Relaxed point defects in Ba3TaAs3O (Pnma)

Each is one defect in a periodic cell, named by the atoms that it adds and removes. Nearby atoms may have rearranged, and its site needn't be the most stable one. Unless it was free, the lattice is the bulk crystal's, which may come from another functional.

Fe in place of one Ta atom (As24Ba24FeO8Ta7, charge -3, atomic moments summing to 3.8 μB), loosely relaxed in r2SCAN+rVV10:
64
Lattice="6.7468 -11.1126 0 -6.7468 -11.1126 0 0 0 -13.4978" pbc="T T T"
Ta -4.461 -13.903 -12.876
Ta 2.285 -13.879 -12.875
O -2.593 -13.898 -12.782
O 4.153 -13.882 -12.781
As 1.596 -16.034 -11.9
As -5.153 -11.753 -11.897
As 1.593 -11.708 -11.909
As 1.593 -4.962 -11.91
Ba 1.519 -8.336 -11.751
Ba 1.526 -19.451 -11.719
Ba -1.71 -16.173 -11.729
Ba -1.727 -11.61 -11.737
Ba 5.039 -11.606 -11.73
As -1.835 -8.333 -11.693
As 4.88 -8.331 -11.705
Ba -1.728 -5.057 -11.735
As 1.519 -19.449 -8.568
Ba 1.661 -11.613 -8.499
Ba -1.916 -8.333 -8.472
As 1.528 -8.337 -8.539
Ba 1.659 -5.059 -8.497
Ba 1.653 -16.263 -8.4
As -1.79 -16.036 -8.378
As -1.762 -11.717 -8.371
As 4.965 -11.741 -8.375
Ba -5.094 -11.521 -8.4
Ba 4.976 -8.332 -8.427
As -1.764 -4.951 -8.369
O 0.769 -13.886 -7.477
O 0.77 -2.786 -7.477
Ta -1.091 -13.884 -7.387
Ta -1.091 -2.785 -7.386
Fe 1.049 -19.447 -6.13
Ta 1.08 -8.335 -6.119
O -0.846 -19.447 -6.048
O -0.785 -8.334 -6.022
As 1.766 -17.255 -5.144
As -4.983 -10.527 -5.142
As 1.781 -10.498 -5.15
As 1.785 -6.175 -5.149
Ba -1.562 -17.241 -5.012
As -1.552 -13.886 -4.974
Ba 1.837 -13.941 -5.01
Ba -4.91 -13.846 -5.01
Ba -1.709 -10.604 -4.996
Ba 5.184 -10.538 -5.01
Ba -1.709 -6.065 -4.996
As -1.552 -2.78 -4.973
Ba 1.732 -17.184 -1.802
As -4.899 -13.9 -1.798
Ba -1.523 -13.893 -1.761
As 1.846 -13.884 -1.797
Ba -5.016 -10.6 -1.8
Ba 1.725 -10.611 -1.794
Ba 1.727 -6.059 -1.794
Ba -1.522 -2.771 -1.761
As -1.594 -17.275 -1.578
As -1.573 -10.507 -1.582
As 5.155 -10.504 -1.578
As -1.574 -6.157 -1.578
O -4.123 -8.335 -0.729
O 2.592 -8.335 -0.733
Ta -2.264 -8.334 -0.618
Ta 4.459 -8.333 -0.624

Fe in place of one Ta atom (As24Ba24FeO8Ta7, charge -1, atomic moments summing to 3.6 μB), loosely relaxed in r2SCAN+rVV10:
64
Lattice="6.7468 -11.1126 0 -6.7468 -11.1126 0 0 0 -13.4978" pbc="T T T"
Ta -4.472 -13.883 -12.879
Ta 2.275 -13.898 -12.878
O -2.608 -13.888 -12.789
O 4.139 -13.892 -12.788
As 1.608 -16.063 -11.899
As -5.14 -11.72 -11.899
As 1.6 -11.73 -11.906
As 1.603 -4.942 -11.907
Ba 1.571 -19.449 -11.657
Ba -1.71 -16.158 -11.73
Ba -1.716 -11.626 -11.728
Ba 5.038 -11.62 -11.731
As -1.801 -8.334 -11.695
Ba 1.556 -8.337 -11.74
As 4.944 -8.331 -11.696
Ba -1.716 -5.04 -11.726
Ba 1.651 -16.188 -8.466
Ba -5.094 -11.595 -8.464
Ba 1.66 -11.621 -8.512
Ba -1.853 -8.333 -8.457
As 1.553 -8.337 -8.527
Ba 1.658 -5.051 -8.511
As 1.56 -19.446 -8.429
As -1.786 -16.032 -8.38
As -1.764 -11.714 -8.372
As 4.968 -11.745 -8.378
Ba 4.952 -8.332 -8.408
As -1.77 -4.955 -8.371
O 0.759 -13.88 -7.474
O 0.758 -2.791 -7.474
Ta -1.104 -13.879 -7.387
Ta -1.105 -2.79 -7.387
Fe 1.026 -19.448 -6.105
Ta 1.106 -8.336 -6.106
O -0.845 -19.447 -6.016
O -0.759 -8.334 -6.018
As 1.765 -17.324 -5.238
As -4.985 -10.462 -5.238
As 1.776 -10.508 -5.143
As 1.783 -6.166 -5.143
Ba -1.588 -17.236 -5.005
Ba -4.917 -13.859 -5.022
As -1.564 -13.881 -4.974
Ba 1.83 -13.926 -5.023
Ba -1.68 -10.596 -4.994
Ba 5.159 -10.545 -5.003
Ba -1.679 -6.07 -4.996
As -1.565 -2.786 -4.973
Ba 1.712 -17.206 -1.817
As -4.933 -13.876 -1.798
Ba -1.544 -13.891 -1.763
As 1.815 -13.906 -1.797
Ba -5.036 -10.576 -1.817
Ba 1.723 -10.602 -1.784
Ba 1.725 -6.069 -1.785
Ba -1.543 -2.773 -1.762
As -1.6 -17.278 -1.59
As -1.607 -10.492 -1.598
As 5.149 -10.502 -1.592
As -1.608 -6.175 -1.599
O -4.15 -8.334 -0.689
O 2.616 -8.335 -0.713
Ta -2.285 -8.334 -0.609
Ta 4.482 -8.335 -0.614

Fe in place of one Ta atom (As24Ba24FeO8Ta7, charge +1, atomic moments summing to 2 μB), loosely relaxed in r2SCAN+rVV10:
64
Lattice="6.7468 -11.1126 0 -6.7468 -11.1126 0 0 0 -13.4978" pbc="T T T"
Ta -4.479 -13.877 -12.888
Ta 2.268 -13.905 -12.888
O -2.62 -13.882 -12.777
O 4.127 -13.898 -12.777
As 1.594 -16.077 -11.909
As -5.154 -11.707 -11.908
As 1.586 -11.743 -11.917
As 1.59 -4.931 -11.92
Ba 1.542 -8.338 -11.765
Ba 1.557 -19.449 -11.686
Ba -1.732 -16.157 -11.734
Ba -1.722 -11.629 -11.704
Ba 5.017 -11.623 -11.734
As -1.817 -8.337 -11.668
As 4.948 -8.333 -11.707
Ba -1.722 -5.039 -11.704
Ba 1.63 -16.149 -8.541
Ba -5.118 -11.633 -8.541
Ba 1.639 -11.621 -8.54
As 1.519 -8.336 -8.54
Ba 4.879 -8.332 -8.462
Ba 1.64 -5.051 -8.539
As 1.491 -19.448 -8.399
Ba -1.865 -8.332 -8.43
As -1.791 -16.043 -8.347
As -1.806 -11.719 -8.309
As 4.96 -11.734 -8.343
As -1.808 -4.947 -8.312
O 0.761 -13.89 -7.475
O 0.762 -2.781 -7.476
Ta -1.103 -13.889 -7.364
Ta -1.103 -2.78 -7.365
Fe 0.992 -19.447 -6.184
O -0.762 -19.448 -6.061
Ta 1.118 -8.334 -6.121
O -0.743 -8.334 -5.997
As 1.782 -17.544 -5.287
As -4.966 -10.239 -5.288
As 1.794 -10.513 -5.161
As 1.795 -6.158 -5.155
Ba -1.629 -17.229 -4.997
Ba -4.873 -13.914 -5.038
Ba 1.874 -13.874 -5.038
Ba -1.609 -10.606 -4.96
Ba 5.119 -10.553 -4.995
Ba -1.61 -6.061 -4.962
As -1.513 -13.91 -4.939
As -1.512 -2.758 -4.94
Ba 1.707 -17.206 -1.76
As -4.905 -13.862 -1.818
As 1.842 -13.919 -1.818
Ba -5.039 -10.577 -1.758
Ba 1.732 -10.606 -1.768
Ba 1.732 -6.065 -1.768
Ba -1.516 -13.892 -1.727
Ba -1.516 -2.772 -1.727
As -1.596 -17.279 -1.619
As -1.612 -10.49 -1.589
As 5.159 -10.497 -1.621
As -1.613 -6.175 -1.589
O -4.149 -8.334 -0.667
O 2.629 -8.335 -0.721
Ta -2.282 -8.333 -0.591
Ta 4.493 -8.334 -0.631

Fe in place of one Ta atom (As24Ba24FeO8Ta7, charge +3, atomic moments summing to 1.9 μB), loosely relaxed in r2SCAN+rVV10:
64
Lattice="6.7468 -11.1126 0 -6.7468 -11.1126 0 0 0 -13.4978" pbc="T T T"
Ta -4.476 -13.875 -12.909
Ta 2.271 -13.908 -12.908
O -2.62 -13.882 -12.763
O 4.127 -13.899 -12.762
As 1.562 -16.069 -11.937
As 1.556 -11.754 -11.944
As -5.184 -11.716 -11.937
As 1.56 -4.92 -11.945
Ba 1.503 -8.338 -11.8
Ba 1.525 -19.449 -11.721
Ba -1.755 -16.154 -11.705
Ba -1.747 -11.629 -11.675
Ba 4.993 -11.626 -11.706
As 4.919 -8.333 -11.696
Ba -1.749 -5.04 -11.674
As -1.849 -8.338 -11.646
Ba 1.611 -16.138 -8.574
Ba -5.138 -11.643 -8.575
Ba 1.62 -11.622 -8.563
As 1.501 -8.337 -8.552
Ba 1.621 -5.048 -8.562
As 1.485 -19.447 -8.397
Ba -1.897 -8.331 -8.396
Ba 4.853 -8.332 -8.443
As -1.808 -16.032 -8.329
As -1.832 -11.725 -8.284
As 4.939 -11.747 -8.327
As -1.832 -4.94 -8.287
O 0.759 -13.887 -7.484
O 0.759 -2.782 -7.484
Ta -1.101 -13.887 -7.339
Ta -1.1 -2.78 -7.339
Fe 0.975 -19.447 -6.207
O -0.769 -19.447 -6.055
Ta 1.111 -8.335 -6.137
O -0.745 -8.334 -5.986
As 1.8 -17.566 -5.321
As -4.951 -10.217 -5.321
As 1.805 -10.507 -5.175
As 1.804 -6.165 -5.173
Ba -4.844 -13.909 -5.063
Ba 1.903 -13.877 -5.064
Ba -1.614 -17.229 -4.98
Ba 5.134 -10.551 -4.978
As -1.495 -13.908 -4.922
Ba -1.596 -10.602 -4.931
Ba -1.597 -6.064 -4.931
As -1.493 -2.757 -4.922
Ba 1.737 -17.205 -1.788
As -4.865 -13.869 -1.837
As 1.883 -13.916 -1.836
Ba -5.01 -10.578 -1.787
Ba 1.754 -10.604 -1.792
Ba 1.756 -6.068 -1.792
Ba -1.471 -13.89 -1.688
Ba -1.471 -2.772 -1.687
As -1.562 -17.296 -1.605
As -1.58 -10.474 -1.572
As 5.19 -10.484 -1.607
As -1.579 -6.189 -1.564
O -4.144 -8.334 -0.674
O 2.635 -8.336 -0.73
Ta -2.28 -8.334 -0.564
Ta 4.495 -8.335 -0.615

Fe in place of one Ta atom (As24Ba24FeO8Ta7, charge -2, atomic moments summing to 4.2 μB), relaxed in r2SCAN+rVV10:
64
Lattice="6.7468 -11.1126 0 -6.7468 -11.1126 0 0 0 -13.4978" pbc="T T T"
Ta -4.465 -13.901 -12.876
Ta 2.282 -13.881 -12.875
O -2.599 -13.898 -12.787
O 4.148 -13.882 -12.787
As 1.606 -16.032 -11.885
As -5.143 -11.75 -11.89
As 1.599 -11.714 -11.904
As 1.601 -4.956 -11.902
Ba 1.536 -19.449 -11.703
Ba -1.706 -16.166 -11.724
Ba -1.724 -11.626 -11.724
Ba 5.041 -11.613 -11.726
As -1.811 -8.334 -11.699
Ba 1.543 -8.336 -11.743
As 4.91 -8.333 -11.707
Ba -1.724 -5.04 -11.722
As 1.535 -19.449 -8.551
Ba 1.659 -11.623 -8.504
Ba -1.913 -8.332 -8.457
As 1.54 -8.337 -8.534
Ba 1.658 -5.049 -8.502
Ba 1.647 -16.253 -8.41
As -1.789 -16.035 -8.379
As -1.763 -11.719 -8.373
As 4.964 -11.743 -8.378
Ba -5.101 -11.53 -8.412
Ba 4.989 -8.332 -8.42
As -1.767 -4.949 -8.374
O 0.761 -13.889 -7.477
O 0.761 -2.782 -7.477
Ta -1.1 -13.885 -7.388
Ta -1.101 -2.784 -7.388
Fe 1.06 -19.448 -6.127
Ta 1.089 -8.335 -6.115
O -0.836 -19.447 -6.043
O -0.777 -8.334 -6.021
As 1.768 -17.275 -5.148
As -4.98 -10.509 -5.147
As 1.777 -10.503 -5.149
As 1.78 -6.171 -5.148
Ba -1.557 -17.246 -5.008
Ba 1.832 -13.963 -5.02
As -1.561 -13.883 -4.976
Ba -4.916 -13.824 -5.02
Ba -1.711 -10.595 -4.992
Ba 5.19 -10.534 -5.007
Ba -1.713 -6.071 -4.993
As -1.563 -2.781 -4.976
Ba 1.723 -17.204 -1.83
As -4.924 -13.893 -1.793
Ba -1.537 -13.899 -1.767
As 1.822 -13.893 -1.792
Ba -5.025 -10.58 -1.827
Ba 1.729 -10.603 -1.799
Ba 1.731 -6.068 -1.8
Ba -1.537 -2.764 -1.767
As -1.598 -17.279 -1.584
As -1.584 -10.5 -1.588
As 5.149 -10.5 -1.587
As -1.586 -6.164 -1.586
O -4.128 -8.335 -0.718
O 2.601 -8.335 -0.725
Ta -2.268 -8.334 -0.616
Ta 4.467 -8.334 -0.62

Fe in place of one Ta atom (As24Ba24FeO8Ta7, atomic moments summing to 2.9 μB), loosely relaxed in r2SCAN+rVV10:
64
Lattice="6.7468 -11.1126 0 -6.7468 -11.1126 0 0 0 -13.4978" pbc="T T T"
Ta -4.476 -13.877 -12.885
Ta 2.271 -13.905 -12.882
O -2.615 -13.883 -12.786
O 4.133 -13.897 -12.784
As 1.606 -16.073 -11.899
As -5.143 -11.711 -11.9
As 1.596 -11.738 -11.912
As 1.598 -4.933 -11.915
Ba 1.553 -8.337 -11.752
Ba 1.571 -19.45 -11.663
Ba -1.721 -16.157 -11.735
Ba -1.713 -11.628 -11.717
Ba 5.028 -11.623 -11.735
As -1.801 -8.333 -11.679
As 4.95 -8.333 -11.711
Ba -1.713 -5.039 -11.716
Ba 1.646 -16.173 -8.503
Ba -5.101 -11.608 -8.505
Ba 1.657 -11.624 -8.525
As 1.538 -8.337 -8.533
Ba 1.656 -5.049 -8.524
As 1.536 -19.444 -8.4
As -1.785 -16.036 -8.371
As 4.971 -11.741 -8.368
Ba -1.853 -8.333 -8.44
Ba 4.911 -8.332 -8.445
As -1.776 -11.718 -8.344
As -1.777 -4.949 -8.344
O 0.767 -13.892 -7.472
O 0.768 -2.778 -7.472
Ta -1.099 -13.887 -7.379
Ta -1.097 -2.782 -7.379
Fe 0.943 -19.448 -6.159
Ta 1.124 -8.334 -6.112
O -0.905 -19.448 -6.046
O -0.737 -8.334 -6.007
As 1.785 -17.486 -5.258
As -4.961 -10.299 -5.258
As 1.782 -10.519 -5.148
As 1.785 -6.151 -5.149
Ba -1.625 -17.239 -5.002
Ba -4.89 -13.873 -5.034
As -1.535 -13.896 -4.959
Ba 1.857 -13.913 -5.034
Ba -1.631 -10.6 -4.976
Ba 5.123 -10.542 -4.998
Ba -1.632 -6.067 -4.977
As -1.534 -2.77 -4.959
Ba 1.709 -17.216 -1.782
As -4.923 -13.862 -1.811
As 1.824 -13.922 -1.808
Ba -5.038 -10.567 -1.781
Ba 1.724 -10.608 -1.772
Ba 1.726 -6.064 -1.774
Ba -1.532 -13.891 -1.748
Ba -1.532 -2.774 -1.747
As -1.602 -17.276 -1.603
As -1.609 -10.492 -1.59
As 5.149 -10.504 -1.6
As -1.61 -6.176 -1.591
O -4.149 -8.335 -0.667
O 2.618 -8.335 -0.718
Ta -2.281 -8.334 -0.596
Ta 4.483 -8.334 -0.628

Fe in place of one Ta atom (As24Ba24FeO8Ta7, charge +2, atomic moments summing to 1.5 μB), loosely relaxed in r2SCAN+rVV10:
64
Lattice="6.7468 -11.1126 0 -6.7468 -11.1126 0 0 0 -13.4978" pbc="T T T"
Ta -4.476 -13.875 -12.895
Ta 2.272 -13.905 -12.895
O -2.617 -13.882 -12.775
O 4.13 -13.898 -12.774
As 1.582 -16.072 -11.92
As -5.164 -11.71 -11.915
As 1.577 -11.746 -11.923
As 1.577 -4.924 -11.929
Ba 1.533 -8.337 -11.772
Ba 1.554 -19.449 -11.692
Ba -1.743 -16.157 -11.722
Ba -1.732 -11.627 -11.695
Ba 5.007 -11.623 -11.722
As -1.824 -8.337 -11.663
As 4.944 -8.334 -11.71
Ba -1.734 -5.041 -11.694
Ba 1.624 -16.147 -8.552
Ba -5.124 -11.636 -8.551
Ba 1.634 -11.62 -8.546
As 1.522 -8.336 -8.54
Ba 4.877 -8.332 -8.46
Ba 1.635 -5.052 -8.546
As 1.494 -19.447 -8.395
Ba -1.871 -8.332 -8.422
As -1.793 -16.038 -8.344
As -1.814 -11.722 -8.304
As 4.957 -11.74 -8.34
As -1.815 -4.946 -8.305
O 0.764 -13.888 -7.475
O 0.765 -2.783 -7.475
Ta -1.098 -13.888 -7.356
Ta -1.097 -2.781 -7.357
Fe 0.987 -19.447 -6.189
O -0.764 -19.447 -6.059
Ta 1.115 -8.334 -6.126
O -0.744 -8.333 -5.996
As 1.784 -17.551 -5.298
As -4.967 -10.231 -5.295
As 1.793 -10.512 -5.165
As 1.795 -6.16 -5.159
Ba -1.626 -17.229 -4.996
Ba -4.868 -13.911 -5.04
Ba 1.879 -13.876 -5.041
Ba 5.121 -10.552 -4.995
As -1.512 -13.909 -4.938
Ba -1.605 -10.602 -4.948
Ba -1.607 -6.065 -4.948
As -1.511 -2.761 -4.939
Ba 1.72 -17.203 -1.768
As -4.897 -13.864 -1.821
As 1.851 -13.916 -1.821
Ba -5.025 -10.58 -1.766
Ba 1.739 -10.607 -1.778
Ba 1.74 -6.064 -1.778
Ba -1.507 -13.89 -1.717
Ba -1.507 -2.773 -1.717
As -1.586 -17.288 -1.618
As -1.6 -10.483 -1.584
As 5.169 -10.491 -1.62
As -1.6 -6.183 -1.581
O -4.151 -8.335 -0.667
O 2.625 -8.336 -0.724
Ta -2.285 -8.334 -0.581
Ta 4.487 -8.335 -0.628
